Relaxed structures: Cu(001) on Nb2C(01−11) (anti-CdI2 structure)

The metal film is strained to fit the substrate, and the learned potential PET-MAD placed it. DFT then relaxed the substrate's upper half and the film's two nearest planes, with the rest of the film rigid.

The substrate's slab alone (16 C and 32 Nb atoms), relaxed in r2SCAN+rVV10:
48
Lattice="1.5635 5.6613 0 -10.9443 5.6613 0 0 0 25.8675" pbc="T T F"
Nb -1.564 1.067 5.521
C -3.127 2.538 5.5
C 0 2.538 5.5
Nb -9.381 6.728 5.521
Nb -6.254 6.728 5.521
Nb -3.127 6.728 5.521
C -7.818 8.199 5.5
C -4.691 8.199 5.5
Nb -4.69 4.019 5.826
Nb -1.563 4.019 5.826
Nb -9.38 9.68 5.826
Nb -6.254 9.68 5.826
Nb -3.127 2.35 7.8
Nb 0 2.35 7.8
Nb -7.817 8.012 7.8
Nb -4.69 8.012 7.8
C -4.69 3.886 7.972
C -1.563 3.886 7.972
C -9.381 9.547 7.972
C -6.254 9.547 7.972
Nb -9.381 5.413 8.168
Nb -6.254 5.413 8.168
Nb -3.127 5.413 8.168
Nb 0 5.413 8.168
Nb -4.69 3.654 10.154
Nb -1.563 3.654 10.154
Nb -9.381 9.315 10.154
Nb -6.254 9.315 10.154
C -9.381 5.181 10.35
C -6.254 5.181 10.35
C -3.127 5.181 10.35
C 0 5.181 10.35
Nb 0 1.056 10.523
Nb -7.817 6.717 10.523
Nb -4.69 6.717 10.523
Nb -1.563 6.717 10.523
Nb -9.38 5.051 12.498
Nb -6.253 5.051 12.498
Nb -3.127 5.051 12.498
Nb 0 5.051 12.498
C 0.002 0.87 12.825
Nb -1.561 2.341 12.804
C -7.816 6.531 12.825
C -4.689 6.531 12.825
C -1.562 6.531 12.825
Nb -9.379 8.003 12.804
Nb -6.252 8.003 12.804
Nb -3.125 8.003 12.804

The strained film alone (44 Cu atoms), relaxed in r2SCAN+rVV10:
44
Lattice="1.5635 5.6613 0 -10.9443 5.6613 0 0 0 25.8675" pbc="T T F"
Cu -2.737 1.893 15.015
Cu -0.32 2.407 15.015
Cu -5.579 3.951 15.015
Cu -3.163 4.466 15.015
Cu -0.747 4.981 15.015
Cu -8.422 6.01 15.015
Cu -6.006 6.524 15.015
Cu -3.589 7.039 15.015
Cu -8.848 8.583 15.015
Cu -6.432 9.098 15.015
Cu -9.275 11.156 15.015
Cu -1.315 0.863 16.738
Cu -4.158 2.921 16.738
Cu -1.742 3.436 16.738
Cu 0.675 3.951 16.738
Cu -7.001 4.98 16.738
Cu -4.584 5.495 16.738
Cu -2.168 6.009 16.738
Cu -9.843 7.039 16.738
Cu -7.427 7.553 16.738
Cu -5.011 8.068 16.738
Cu -7.853 10.127 16.738
Cu -2.737 1.893 18.542
Cu -0.321 2.408 18.542
Cu -5.58 3.952 18.542
Cu -3.164 4.466 18.542
Cu -0.747 4.981 18.542
Cu -8.423 6.011 18.542
Cu -6.006 6.525 18.542
Cu -3.59 7.04 18.542
Cu -8.849 8.584 18.542
Cu -6.433 9.098 18.542
Cu -9.275 11.157 18.542
Cu -1.316 0.864 20.323
Cu -4.159 2.923 20.323
Cu -1.742 3.437 20.323
Cu 0.674 3.952 20.323
Cu -7.001 4.981 20.323
Cu -4.585 5.496 20.323
Cu -2.169 6.011 20.323
Cu -9.844 7.04 20.323
Cu -7.428 7.555 20.323
Cu -5.011 8.069 20.323
Cu -7.854 10.128 20.323
